Relaxed structures from a DFT study of Zr on Al's site at the I1 stacking fault on (0001) in AlN (P63mc)

They can include metastable forms and reference structures, such as a clean host or a free molecule. Learned potentials proposed many of the starting structures, and made any amorphous part.

A guest at one site (Al131N132Zr, charge +1), relaxed in r2SCAN:
264
Lattice="9.3213 -5.3817 0 0 10.7633 0 -1.5536 0.8969 27.4203" pbc="T T T"
N 4.66 -2.69 1.887
N 7.769 -2.691 1.888
N 0.002 0.001 1.889
N 3.107 0.001 1.889
N 6.214 0.001 1.887
N 1.554 2.69 1.889
N 4.66 2.69 1.888
N 7.77 2.692 1.887
N 0.001 5.381 1.887
N 3.108 5.381 1.887
N 6.216 5.383 1.887
N 1.554 8.074 1.888
Al 7.77 -4.485 2.473
Al 3.108 -1.792 2.473
Al 6.215 -1.794 2.468
Al 1.554 0.897 2.476
Al 4.66 0.897 2.473
Al 7.768 0.897 2.468
Al 0.002 3.587 2.473
Al 3.106 3.587 2.473
Al 6.215 3.588 2.468
Al 1.554 6.279 2.468
Al 4.661 6.279 2.468
Al 0.001 8.971 2.473
N 7.771 -4.486 4.377
N 3.108 -1.79 4.377
N 6.215 -1.794 4.368
N 1.554 0.897 4.382
N 4.659 0.896 4.377
N 7.768 0.897 4.369
N 0.003 3.587 4.377
N 3.105 3.587 4.377
N 6.214 3.588 4.368
N 1.554 6.28 4.368
N 4.661 6.279 4.369
N 0 8.973 4.377
Al 4.663 -2.691 4.949
Al 7.767 -2.69 4.95
Al 6.216 -0.001 4.949
Al 4.662 2.692 4.95
Al 7.766 2.691 4.949
Al 0.001 5.384 4.949
Al 3.107 5.384 4.949
Al 6.213 5.381 4.949
Al 1.554 8.071 4.95
Al 0.002 0.001 4.963
Al 3.106 0.001 4.963
Al 1.554 2.689 4.963
N 4.664 -2.691 6.851
N 7.765 -2.689 6.852
N 0.004 0.003 6.88
N 3.104 0.003 6.88
N 6.217 -0.002 6.851
N 1.554 2.687 6.88
N 4.664 2.693 6.852
N 7.765 2.69 6.851
N 0.001 5.385 6.851
N 3.107 5.385 6.851
N 6.212 5.38 6.851
N 1.554 8.07 6.852
Al 6.213 -1.793 7.435
Al 4.673 0.902 7.428
Al 7.768 0.897 7.431
Al -0.009 3.596 7.428
Al 3.118 3.596 7.428
Al 6.216 3.589 7.435
Al 1.554 6.277 7.435
Al 4.661 6.279 7.431
Al 7.757 6.284 7.428
Al -0.001 8.957 7.428
Al 3.109 8.957 7.428
Al 1.554 0.897 7.462
N 6.214 -1.793 9.341
N 4.68 0.903 9.33
N 7.768 0.898 9.333
N -0.014 3.602 9.33
N 3.122 3.602 9.33
N 6.215 3.589 9.341
N 1.554 6.278 9.341
N 4.661 6.279 9.333
N 7.749 6.285 9.33
N -0.004 8.951 9.33
N 3.112 8.951 9.33
N 1.554 0.898 9.431
Al 7.765 -2.688 9.922
Al 3.159 -0.029 9.874
Al 6.228 -0.002 9.924
Al 4.664 2.693 9.922
Al 7.759 2.682 9.924
Al 1.554 2.751 9.874
Al -0.003 5.395 9.924
Al 3.111 5.395 9.924
Al 6.202 5.379 9.924
Al 1.554 8.069 9.922
Al 4.67 8.063 9.924
Al -0.051 10.734 9.873
N 7.78 -2.697 11.832
N 3.248 -0.08 11.784
N 6.245 -0.011 11.829
N 4.649 2.685 11.832
N 7.742 2.671 11.829
N 1.554 2.853 11.784
N -0.004 5.415 11.829
N 3.112 5.415 11.829
N 6.184 5.37 11.829
N 1.554 8.087 11.832
N 4.687 8.053 11.829
N -0.14 10.683 11.784
Al 6.222 -1.797 12.43
Zr 1.554 0.898 12.351
Al 4.732 0.897 12.434
Al 7.768 0.898 12.436
Al -0.035 3.65 12.434
Al 3.143 3.65 12.434
Al 6.208 3.584 12.43
Al 1.554 6.287 12.43
Al 4.661 6.279 12.436
Al 7.697 6.279 12.434
Al -0.035 8.909 12.434
Al 3.143 8.909 12.434
N 7.766 -4.483 14.338
N 6.215 -1.794 14.339
N 4.663 0.898 14.338
N 7.768 0.897 14.344
N -0.001 3.59 14.338
N 3.109 3.59 14.338
N 6.214 3.588 14.339
N 1.554 6.28 14.339
N 4.661 6.279 14.344
N 0 8.968 14.338
N 3.108 8.968 14.338
N 1.554 0.897 14.431
Al 6.209 -3.585 14.961
Al 4.664 -0.898 14.958
Al 7.763 -0.893 14.961
Al -0.03 1.812 14.989
Al 3.138 1.812 14.99
Al 6.221 1.797 14.961
Al 1.554 4.489 14.958
Al 4.667 4.489 14.961
Al 7.765 4.483 14.958
Al 0 7.169 14.961
Al 3.108 7.169 14.961
Al 1.554 9.832 14.989
N 4.66 -0.896 16.849
N 1.554 4.484 16.849
N 7.769 4.486 16.849
N 6.214 -3.587 16.85
N 7.768 -0.896 16.85
N -0.007 1.798 16.865
N 3.115 1.798 16.865
N 6.215 1.794 16.85
N 4.662 4.485 16.85
N 0.001 7.175 16.85
N 3.108 7.176 16.85
N 1.554 9.858 16.865
Al 3.112 -1.797 17.462
Al 6.215 -1.794 17.455
Al 1.554 0.897 17.453
Al 4.667 0.895 17.462
Al 7.768 0.897 17.454
Al -0.001 3.594 17.462
Al 3.109 3.594 17.462
Al 6.215 3.588 17.455
Al 1.554 6.279 17.455
Al 4.661 6.279 17.454
Al 7.763 6.277 17.462
Al -0.004 8.966 17.462
N 3.109 -1.794 19.349
N 6.215 -1.794 19.345
N 1.554 0.897 19.344
N 4.663 0.896 19.349
N 7.768 0.897 19.345
N 0.001 3.59 19.349
N 3.107 3.59 19.349
N 6.215 3.588 19.345
N 1.554 6.279 19.345
N 4.661 6.279 19.345
N 7.767 6.278 19.349
N -0.001 8.969 19.349
Al 6.214 -3.587 19.948
Al 1.554 -0.897 19.946
Al 4.662 -0.897 19.95
Al 7.767 -0.896 19.948
Al 0.001 1.794 19.946
Al 3.108 1.794 19.946
Al 6.216 1.795 19.948
Al 1.554 4.486 19.949
Al 4.662 4.486 19.948
Al 7.767 4.484 19.949
Al 0 7.175 19.948
Al 3.108 7.175 19.948
N 6.214 -3.587 21.84
N 1.554 -0.897 21.839
N 4.662 -0.897 21.841
N 7.768 -0.896 21.84
N 0.001 1.794 21.839
N 3.108 1.794 21.839
N 6.215 1.794 21.84
N 1.554 4.485 21.841
N 4.662 4.485 21.84
N 7.768 4.485 21.841
N 0.001 7.175 21.84
N 3.108 7.175 21.84
Al 7.768 -4.484 22.436
Al 3.108 -1.794 22.436
Al 6.215 -1.794 22.437
Al 1.554 0.897 22.435
Al 4.661 0.897 22.436
Al 7.768 0.897 22.437
Al 0 3.588 22.436
Al 3.108 3.588 22.436
Al 6.215 3.588 22.437
Al 1.554 6.279 22.437
Al 4.661 6.279 22.437
Al 0.001 8.97 22.436
N 7.768 -4.484 24.33
N 3.108 -1.794 24.331
N 6.215 -1.794 24.331
N 1.554 0.897 24.33
N 4.661 0.897 24.331
N 7.768 0.897 24.331
N 0 3.588 24.33
N 3.108 3.588 24.33
N 6.215 3.588 24.331
N 1.554 6.279 24.331
N 4.661 6.279 24.331
N 0.001 8.97 24.33
Al 6.215 -3.588 24.923
Al 1.554 -0.896 24.922
Al 4.661 -0.897 24.923
Al 7.769 -0.897 24.923
Al 0.001 1.794 24.923
Al 3.107 1.794 24.922
Al 6.215 1.794 24.923
Al 1.554 4.485 24.923
Al 4.661 4.485 24.923
Al 7.769 4.485 24.923
Al 0.001 7.176 24.923
Al 3.108 7.176 24.923
N 6.215 -3.588 26.82
N 1.554 -0.896 26.82
N 4.661 -0.897 26.82
N 7.769 -0.897 26.82
N 0.001 1.794 26.82
N 3.107 1.794 26.82
N 6.215 1.794 26.82
N 1.554 4.484 26.82
N 4.661 4.485 26.821
N 7.769 4.486 26.82
N 0.001 7.176 26.821
N 3.108 7.176 26.82
Al 3.107 -1.793 27.407
Al 6.215 -1.794 27.408
Al -1.552 0.898 27.409
Al 1.554 0.898 27.408
Al 4.661 0.898 27.407
Al 0.001 3.587 27.409
Al 3.107 3.588 27.408
Al 6.215 3.588 27.407
Al -1.553 6.278 27.407
Al 1.554 6.278 27.407
Al 4.662 6.279 27.407
Al 0.001 8.97 27.408

A guest at one site (Al131N132Zr, charge +1), relaxed in r2SCAN:
264
Lattice="9.3213 -5.3817 0 0 10.7633 0 -1.5536 0.8969 27.4203" pbc="T T T"
N 4.661 -2.691 1.89
N 7.769 -2.692 1.89
N 0.001 0 1.89
N 3.107 0 1.889
N 6.215 -0.001 1.89
N 1.554 2.69 1.89
N 4.661 2.69 1.89
N 7.769 2.69 1.89
N 0.001 5.381 1.89
N 3.108 5.381 1.89
N 6.215 5.381 1.89
N 1.554 8.072 1.89
Al 7.769 -4.485 2.478
Al 3.108 -1.794 2.477
Al 6.215 -1.795 2.477
Al 1.554 0.897 2.478
Al 4.661 0.896 2.477
Al 7.769 0.896 2.477
Al 0.001 3.587 2.478
Al 3.107 3.587 2.477
Al 6.215 3.587 2.477
Al 1.554 6.278 2.477
Al 4.661 6.278 2.477
Al 0.001 8.97 2.477
N 7.769 -4.485 4.378
N 3.108 -1.794 4.376
N 6.216 -1.795 4.376
N 1.554 0.897 4.378
N 4.661 0.896 4.376
N 7.769 0.897 4.376
N 0.001 3.587 4.378
N 3.107 3.587 4.376
N 6.215 3.588 4.376
N 1.554 6.278 4.376
N 4.661 6.278 4.376
N 0.001 8.97 4.376
Al 4.662 -2.691 4.958
Al 7.769 -2.691 4.962
Al 0.001 0 4.962
Al 3.108 -0.001 4.961
Al 6.215 -0.001 4.958
Al 1.554 2.69 4.962
Al 4.661 2.69 4.958
Al 7.769 2.691 4.958
Al 0.001 5.381 4.961
Al 3.107 5.381 4.958
Al 6.215 5.381 4.961
Al 1.554 8.073 4.958
N 4.662 -2.692 6.859
N 7.769 -2.692 6.866
N 0.001 0 6.866
N 3.108 -0.001 6.863
N 6.216 -0.001 6.859
N 1.554 2.69 6.866
N 4.66 2.69 6.859
N 7.769 2.691 6.859
N 0.001 5.382 6.863
N 3.107 5.38 6.859
N 6.214 5.381 6.863
N 1.554 8.073 6.859
Al 6.214 -1.794 7.441
Al 1.555 0.896 7.443
Al 4.664 0.897 7.439
Al 7.767 0.899 7.439
Al 0.001 3.589 7.443
Al 3.109 3.588 7.441
Al 6.214 3.585 7.439
Al 1.556 6.28 7.439
Al 4.659 6.279 7.439
Al 7.767 6.277 7.443
Al 0.001 8.968 7.441
Al 3.109 8.966 7.439
N 6.215 -1.794 9.346
N 4.667 0.896 9.341
N 7.766 0.902 9.341
N 3.108 3.587 9.346
N 6.212 3.582 9.341
N 1.557 6.284 9.341
N 4.655 6.278 9.341
N 0.001 8.969 9.346
N 3.111 8.964 9.341
N 1.558 0.894 9.353
N 0.001 3.591 9.353
N 7.765 6.276 9.353
Al 7.766 -2.69 9.919
Al 3.121 -0.008 9.91
Al 6.219 0 9.925
Al 1.557 2.692 9.919
Al 4.66 2.687 9.925
Al 7.766 2.694 9.925
Al 0.001 5.397 9.91
Al 3.104 5.381 9.925
Al 6.201 5.373 9.91
Al 1.556 8.075 9.925
Al 4.663 8.069 9.925
Al 0.001 10.76 9.919
N 7.774 -2.694 11.835
N 0.001 0.006 11.835
N 3.135 -0.016 11.81
N 6.226 -0.004 11.833
N 1.549 2.687 11.835
N 4.653 2.682 11.833
N 7.766 2.702 11.833
N 0.001 5.412 11.81
N 3.096 5.378 11.833
N 6.188 5.366 11.81
N 1.557 8.084 11.833
N 4.67 8.064 11.833
Al 1.59 0.876 12.349
Al 0.001 3.629 12.349
Al 7.732 6.257 12.349
Al 3.121 -1.802 12.413
Al 6.217 -1.796 12.418
Al 4.674 0.889 12.413
Al 7.769 0.911 12.413
Al 3.106 3.586 12.418
Al 6.202 3.58 12.413
Al 1.554 6.293 12.413
Al 4.649 6.271 12.413
Al 0.001 8.971 12.418
N 6.227 -1.801 14.342
N 1.679 0.824 14.281
N 4.69 0.882 14.332
N 7.766 0.928 14.332
N 3.095 3.58 14.342
N 6.188 3.57 14.332
N 0.001 3.732 14.282
N 7.643 6.206 14.281
N 1.556 6.31 14.332
N 4.633 6.264 14.332
N 0.001 8.983 14.342
N 3.134 8.952 14.332
Al 4.67 -0.902 14.947
Al 7.74 -0.838 14.945
Zr 0.001 1.793 14.913
Al 3.174 1.788 14.945
Al 6.215 1.793 14.947
Al 7.731 4.43 14.945
Al 1.583 4.544 14.945
Al 4.652 4.479 14.947
Al 0.001 7.185 14.947
Al 3.108 7.175 14.947
Al 6.149 7.17 14.945
Al 1.591 9.811 14.945
N 1.557 -0.895 16.841
N 4.664 -0.899 16.844
N 7.772 -0.896 16.841
N 3.107 1.789 16.841
N 6.215 1.794 16.844
N 1.55 4.486 16.841
N 4.658 4.483 16.844
N 7.765 4.487 16.841
N 0.001 7.179 16.844
N 3.108 7.175 16.844
N 6.215 7.171 16.841
N 0.001 1.794 16.962
Al 6.215 -1.794 17.449
Al 3.107 3.587 17.449
Al 0.001 8.97 17.449
Al 3.115 -1.799 17.451
Al 1.592 0.875 17.497
Al 4.668 0.893 17.451
Al 7.768 0.905 17.451
Al 0.001 3.631 17.497
Al 6.208 3.583 17.451
Al 1.554 6.286 17.451
Al 4.654 6.274 17.451
Al 7.73 6.256 17.497
N 3.108 -1.795 19.341
N 6.217 -1.795 19.341
N 4.662 0.896 19.341
N 7.768 0.897 19.341
N 3.106 3.586 19.341
N 6.214 3.587 19.341
N 1.554 6.279 19.341
N 4.661 6.278 19.341
N 0.001 8.971 19.341
N 1.563 0.892 19.366
N 0.001 3.597 19.366
N 7.76 6.273 19.366
Al 4.661 -0.897 19.946
Al 6.215 1.794 19.946
Al 4.661 4.484 19.946
Al 0.001 7.175 19.946
Al 3.108 7.175 19.946
Al 7.762 -0.892 19.958
Al 0.001 1.793 19.952
Al 3.115 1.796 19.958
Al 1.56 4.49 19.958
Al 7.767 4.476 19.958
Al 6.207 7.178 19.958
Al 1.556 9.858 19.958
N 6.212 -3.587 21.843
N 4.661 -0.897 21.836
N 7.766 -0.896 21.843
N 0.001 1.793 21.84
N 3.11 1.795 21.843
N 6.215 1.793 21.837
N 1.557 4.486 21.843
N 4.661 4.484 21.837
N 7.768 4.482 21.843
N 0.001 7.175 21.837
N 3.108 7.175 21.837
N 1.554 9.863 21.843
Al 7.768 -4.485 22.44
Al 3.109 -1.795 22.441
Al 6.213 -1.793 22.443
Al 1.555 0.896 22.44
Al 4.663 0.896 22.441
Al 7.768 0.898 22.441
Al 0.001 3.588 22.44
Al 3.11 3.588 22.443
Al 6.213 3.586 22.441
Al 1.554 6.28 22.441
Al 4.66 6.277 22.441
Al 0.001 8.967 22.443
N 7.768 -4.485 24.331
N 3.109 -1.795 24.332
N 6.214 -1.794 24.333
N 1.554 0.896 24.331
N 4.662 0.896 24.332
N 7.769 0.897 24.332
N 0.001 3.588 24.331
N 3.108 3.588 24.333
N 6.214 3.587 24.332
N 1.554 6.279 24.332
N 4.661 6.278 24.332
N 0.001 8.968 24.333
Al 6.215 -3.588 24.928
Al 1.555 -0.898 24.928
Al 4.661 -0.897 24.929
Al 7.768 -0.897 24.928
Al 0.001 1.793 24.927
Al 3.108 1.793 24.928
Al 6.215 1.793 24.929
Al 1.554 4.485 24.928
Al 4.661 4.484 24.929
Al 7.768 4.484 24.928
Al 0.001 7.175 24.929
Al 3.108 7.175 24.929
N 6.215 -3.588 26.821
N 1.554 -0.897 26.821
N 4.661 -0.897 26.822
N 7.768 -0.897 26.821
N 0.001 1.793 26.821
N 3.108 1.793 26.821
N 6.215 1.793 26.822
N 1.554 4.484 26.822
N 4.661 4.484 26.822
N 7.768 4.484 26.822
N 0.001 7.175 26.822
N 3.108 7.175 26.822
Al 3.108 -1.794 27.414
Al 6.215 -1.795 27.414
Al -1.553 0.897 27.414
Al 1.554 0.897 27.413
Al 4.661 0.897 27.414
Al 0 3.587 27.414
Al 3.108 3.587 27.414
Al 6.215 3.587 27.414
Al -1.553 6.278 27.414
Al 1.554 6.278 27.414
Al 4.662 6.278 27.414
Al 0.001 8.969 27.414

A guest at one site (Al131N132Zr, charge +1), relaxed in r2SCAN:
264
Lattice="9.3213 -5.3817 0 0 10.7633 0 -1.5536 0.8969 27.4203" pbc="T T T"
N 4.661 -2.691 1.878
N 7.77 -2.689 1.887
N 0.003 0.001 1.886
N 3.104 0.001 1.886
N 6.214 0 1.877
N 1.554 2.691 1.891
N 4.658 2.692 1.886
N 7.768 2.691 1.878
N 0 5.379 1.887
N 3.107 5.379 1.886
N 6.215 5.382 1.877
N 1.554 8.072 1.877
Al 6.213 -1.792 2.459
Al 1.554 0.899 2.473
Al 4.662 0.896 2.459
Al 7.766 0.897 2.459
Al 0.002 3.587 2.473
Al 3.106 3.587 2.473
Al 6.216 3.589 2.459
Al 1.554 6.28 2.459
Al 4.663 6.279 2.459
Al 7.766 6.278 2.459
Al 0.001 8.967 2.459
Al 3.106 8.967 2.459
N 6.212 -1.792 4.361
N 1.554 0.901 4.389
N 4.664 0.895 4.361
N 7.765 0.898 4.361
N 0.003 3.586 4.389
N 3.104 3.586 4.389
N 6.217 3.59 4.361
N 1.554 6.282 4.361
N 4.664 6.28 4.361
N 7.765 6.277 4.361
N 0.001 8.966 4.361
N 3.106 8.966 4.361
Al 4.661 -2.691 4.941
Al 7.756 -2.696 4.937
Al 3.117 -0.008 4.937
Al 6.216 -0.001 4.945
Al 4.672 2.686 4.937
Al 7.768 2.691 4.941
Al -0.001 5.394 4.937
Al 3.109 5.394 4.937
Al 6.213 5.381 4.945
Al 1.554 8.074 4.945
Al -0.01 10.756 4.937
Al 1.554 2.691 4.971
N 4.661 -2.691 6.843
N 7.749 -2.697 6.84
N 3.122 -0.013 6.84
N 4.68 2.685 6.84
N 7.768 2.691 6.843
N -0.004 5.401 6.84
N 3.112 5.401 6.84
N -0.015 10.75 6.84
N 6.215 0 6.852
N 1.554 2.691 6.938
N 6.214 5.382 6.852
N 1.554 8.073 6.852
Al 6.201 -1.791 7.434
Al 1.554 0.837 7.382
Al 4.664 0.895 7.433
Al 7.759 0.907 7.434
Al -0.051 3.617 7.382
Al 3.159 3.617 7.382
Al 6.227 3.591 7.434
Al 1.554 6.282 7.433
Al 4.67 6.288 7.434
Al 7.765 6.277 7.433
Al -0.004 8.957 7.434
Al 3.111 8.957 7.434
N 7.782 -4.477 9.344
N 6.183 -1.781 9.339
N 1.554 0.734 9.29
N 4.647 0.905 9.344
N 7.741 0.918 9.339
N 6.246 3.6 9.339
N -0.141 3.669 9.29
N 3.249 3.669 9.29
N 1.554 6.262 9.344
N 4.688 6.299 9.339
N -0.004 8.936 9.339
N 3.112 8.936 9.339
Al 4.661 -2.691 9.945
Al 7.698 -2.687 9.943
Al 3.139 -0.063 9.943
Al 6.206 0.005 9.939
Zr 1.554 2.691 9.857
Al 4.731 2.695 9.943
Al 7.768 2.691 9.945
Al -0.038 5.44 9.943
Al 3.146 5.44 9.943
Al 6.223 5.386 9.939
Al 1.554 8.063 9.939
Al -0.031 10.701 9.943
N 4.661 -2.691 11.842
N 7.766 -2.688 11.837
N 3.105 -0.003 11.837
N 6.211 0.002 11.837
N 4.663 2.694 11.837
N 7.768 2.691 11.842
N -0.004 5.381 11.837
N 3.111 5.381 11.837
N 6.218 5.383 11.837
N 1.554 8.069 11.837
N 0.002 10.76 11.837
N 1.554 2.691 11.921
Al 7.768 -4.485 12.444
Al 6.208 -1.789 12.448
Al 4.661 0.897 12.444
Al 7.76 0.9 12.448
Al 6.222 3.593 12.448
Al 1.554 6.279 12.444
Al 4.669 6.282 12.448
Al 0.001 8.961 12.448
Al 3.107 8.961 12.448
Al 1.554 0.861 12.481
Al -0.031 3.606 12.481
Al 3.139 3.606 12.481
N 7.77 -4.484 14.346
N 6.214 -1.792 14.349
N 4.659 0.898 14.346
N 7.766 0.897 14.349
N 6.215 3.59 14.349
N 1.554 6.276 14.346
N 4.663 6.278 14.349
N 0.001 8.968 14.349
N 3.106 8.968 14.349
N 1.554 0.89 14.366
N -0.006 3.591 14.366
N 3.113 3.591 14.366
Al 6.216 -3.586 14.964
Al 4.659 -0.897 14.964
Al 7.76 -0.893 14.974
Al -0.002 1.792 14.972
Al 3.11 1.792 14.972
Al 6.213 1.795 14.964
Al 1.554 4.488 14.972
Al 4.669 4.489 14.974
Al 7.77 4.485 14.964
Al -0.001 7.174 14.964
Al 3.108 7.174 14.964
Al 1.554 9.857 14.974
N 6.215 -3.587 16.854
N 4.66 -0.897 16.854
N 7.766 -0.896 16.86
N 0 1.794 16.859
N 3.108 1.794 16.859
N 6.214 1.794 16.854
N 1.554 4.485 16.859
N 4.663 4.486 16.86
N 7.769 4.485 16.854
N 0 7.175 16.854
N 3.107 7.175 16.854
N 1.554 9.864 16.86
Al 7.767 -4.485 17.457
Al 3.108 -1.795 17.457
Al 6.213 -1.794 17.457
Al 1.554 0.896 17.458
Al 4.662 0.896 17.457
Al 7.767 0.898 17.457
Al -0.001 3.588 17.458
Al 3.108 3.588 17.458
Al 6.216 3.588 17.457
Al 1.554 6.279 17.457
Al 4.661 6.28 17.457
Al -0.001 8.968 17.457
N 7.767 -4.485 19.349
N 3.108 -1.794 19.349
N 6.214 -1.794 19.349
N 1.554 0.896 19.35
N 4.661 0.897 19.349
N 7.768 0.897 19.349
N 0 3.588 19.349
N 3.107 3.588 19.35
N 6.215 3.587 19.349
N 1.554 6.279 19.349
N 4.661 6.279 19.349
N -0.001 8.969 19.349
Al 6.214 -3.588 19.946
Al 1.553 -0.898 19.945
Al 4.661 -0.897 19.946
Al 7.767 -0.897 19.945
Al 0 1.794 19.945
Al 3.107 1.794 19.946
Al 6.214 1.794 19.946
Al 1.553 4.485 19.945
Al 4.661 4.485 19.945
Al 7.768 4.484 19.946
Al 0 7.175 19.946
Al 3.107 7.175 19.946
N 6.214 -3.588 21.84
N 1.553 -0.897 21.84
N 4.661 -0.897 21.841
N 7.767 -0.897 21.84
N 0 1.794 21.84
N 3.107 1.794 21.84
N 6.214 1.794 21.841
N 1.553 4.485 21.84
N 4.661 4.485 21.84
N 7.768 4.485 21.841
N 0 7.175 21.84
N 3.107 7.175 21.841
Al 7.768 -4.485 22.433
Al 3.107 -1.794 22.432
Al 6.214 -1.794 22.432
Al 1.553 0.897 22.432
Al 4.66 0.897 22.433
Al 7.768 0.897 22.432
Al 0 3.588 22.432
Al 3.107 3.588 22.432
Al 6.214 3.588 22.432
Al 1.553 6.278 22.433
Al 4.661 6.279 22.433
Al 0 8.969 22.433
N 7.768 -4.484 24.33
N 3.107 -1.794 24.33
N 6.215 -1.794 24.329
N 1.553 0.897 24.329
N 4.66 0.897 24.33
N 7.768 0.896 24.329
N 0 3.588 24.329
N 3.106 3.588 24.329
N 6.214 3.588 24.33
N 1.553 6.278 24.329
N 4.661 6.279 24.33
N 0 8.969 24.33
Al 6.215 -3.588 24.918
Al 1.553 -0.896 24.917
Al 4.661 -0.897 24.917
Al 7.768 -0.897 24.918
Al 0 1.794 24.918
Al 3.106 1.794 24.918
Al 6.215 1.793 24.917
Al 1.553 4.484 24.918
Al 4.66 4.484 24.917
Al 7.768 4.485 24.917
Al 0 7.175 24.918
Al 3.106 7.175 24.917
N 6.215 -3.587 26.818
N 1.553 -0.896 26.816
N 4.662 -0.898 26.816
N 7.769 -0.898 26.819
N 0 1.795 26.819
N 3.106 1.794 26.818
N 6.215 1.793 26.816
N 1.552 4.484 26.819
N 4.659 4.484 26.816
N 7.768 4.486 26.816
N 0 7.174 26.818
N 3.106 7.175 26.816
Al 3.107 -1.794 27.398
Al 6.215 -1.793 27.403
Al -1.552 0.898 27.403
Al 1.552 0.898 27.403
Al 4.661 0.897 27.398
Al 7.768 0.895 27.403
Al 0 3.588 27.406
Al 3.106 3.588 27.403
Al 6.214 3.588 27.398
Al 1.553 6.277 27.403
Al 4.661 6.279 27.398
Al 0 8.969 27.398
